Relaxed surfaces of Zn2SeTe (P-4m2)

Miller indices refer to the conventional cell with roughly a = 4.2 Å, c = 5.9 Å. A slab's termination, or an adsorbate's site, needn't be the most stable one. Unless it was free, the lattice is the bulk crystal's, which may come from another functional.

A (112) slab (7 Se, 7 Te and 14 Zn atoms), relaxed in r2SCAN+rVV10:
28
Lattice="5.8861 0 0 0 8.3076 0 0 0 26.8728" pbc="T T F"
Te 3.006 2.13 6.932
Se 2.97 6.139 7.184
Zn 1.943 8.23 7.703
Zn 1.724 4.187 7.799
Zn 4.275 2.142 9.221
Zn 4.353 6.126 9.189
Te 5.802 0.002 9.283
Se 5.791 4.114 9.359
Se 2.877 2.04 11.314
Zn 1.424 4.048 11.333
Zn 1.377 0.052 11.45
Te 2.883 6.218 11.377
Zn 4.329 1.962 13.326
Te 5.799 4.121 13.436
Se 5.805 8.274 13.436
Zn 4.329 6.279 13.547
Zn 1.377 8.189 15.423
Te 2.883 2.023 15.495
Zn 1.424 4.193 15.54
Se 2.877 6.201 15.558
Se 5.791 4.127 17.514
Te 5.802 8.239 17.589
Zn 4.353 2.115 17.684
Zn 4.275 6.099 17.652
Zn 1.724 4.054 19.073
Zn 1.943 0.011 19.17
Se 2.97 2.102 19.688
Te 3.006 6.111 19.941

A (100) slab (4 Se, 4 Te and 8 Zn atoms), relaxed in r2SCAN+rVV10 with the first 8 atoms held:
16
Lattice="4.1621 0 0 0 5.8626 0 0 0 28.8275" pbc="T T F"
Se 0 0 11.292
Zn 2.081 1.359 11.292
Te 2.081 2.931 13.373
Zn 0 4.504 13.373
Se 0 0 15.454
Zn 2.081 1.359 15.454
Te 2.081 2.931 17.535
Zn 0 4.504 17.535
Se 0 5.725 7.074
Zn 2.081 0.951 7.585
Te 2.081 2.944 9.204
Zn 0 4.525 9.195
Se 0 0.057 19.545
Zn 2.081 1.44 19.726
Zn 0 4.074 21.076
Te 2.081 2.85 21.93

A (110) slab (5 Se, 5 Te and 10 Zn atoms), relaxed in r2SCAN+rVV10:
20
Lattice="5.8626 0 0 0 5.8861 0 0 0 28.9754" pbc="T T F"
Te 2.749 5.688 8.403
Zn 4.392 1.598 8.45
Se 0.183 3.106 8.721
Zn 1.391 1.387 10.08
Zn 4.469 4.477 10.08
Te 2.942 2.916 11.547
Se 5.848 0.002 11.581
Zn 4.506 1.473 13.044
Zn 1.35 4.388 13.005
Se 0 2.94 14.488
Te 2.931 5.857 14.488
Zn 1.357 1.473 15.932
Zn 4.512 4.388 15.97
Se 0.015 0.002 17.395
Te 2.92 2.916 17.428
Zn 4.472 1.387 18.896
Zn 1.394 4.477 18.895
Se 5.68 3.106 20.254
Zn 1.471 1.598 20.525
Te 3.113 5.688 20.572

A (100) slab (6 Se, 6 Te and 12 Zn atoms), relaxed in r2SCAN+rVV10 with the first 8 atoms held:
24
Lattice="4.1621 0 0 0 5.8626 0 0 0 37.1517" pbc="T T F"
Se 0 0 15.454
Zn 2.081 1.359 15.454
Te 2.081 2.931 17.535
Zn 0 4.504 17.535
Se 0 0 19.616
Zn 2.081 1.359 19.616
Te 2.081 2.931 21.697
Zn 0 4.504 21.697
Se 0 5.72 7.093
Zn 2.081 0.947 7.599
Te 2.081 2.942 9.216
Zn 0 4.524 9.217
Zn 2.081 1.363 11.306
Se 0 5.861 11.314
Te 2.081 2.935 13.381
Zn 0 4.506 13.383
Se 0 0.017 23.742
Zn 2.081 1.375 23.792
Zn 0 4.505 25.773
Te 2.081 2.921 25.892
Se 0 0.028 27.831
Zn 2.081 1.398 28.069
Zn 0 4.047 29.368
Te 2.081 2.838 30.25
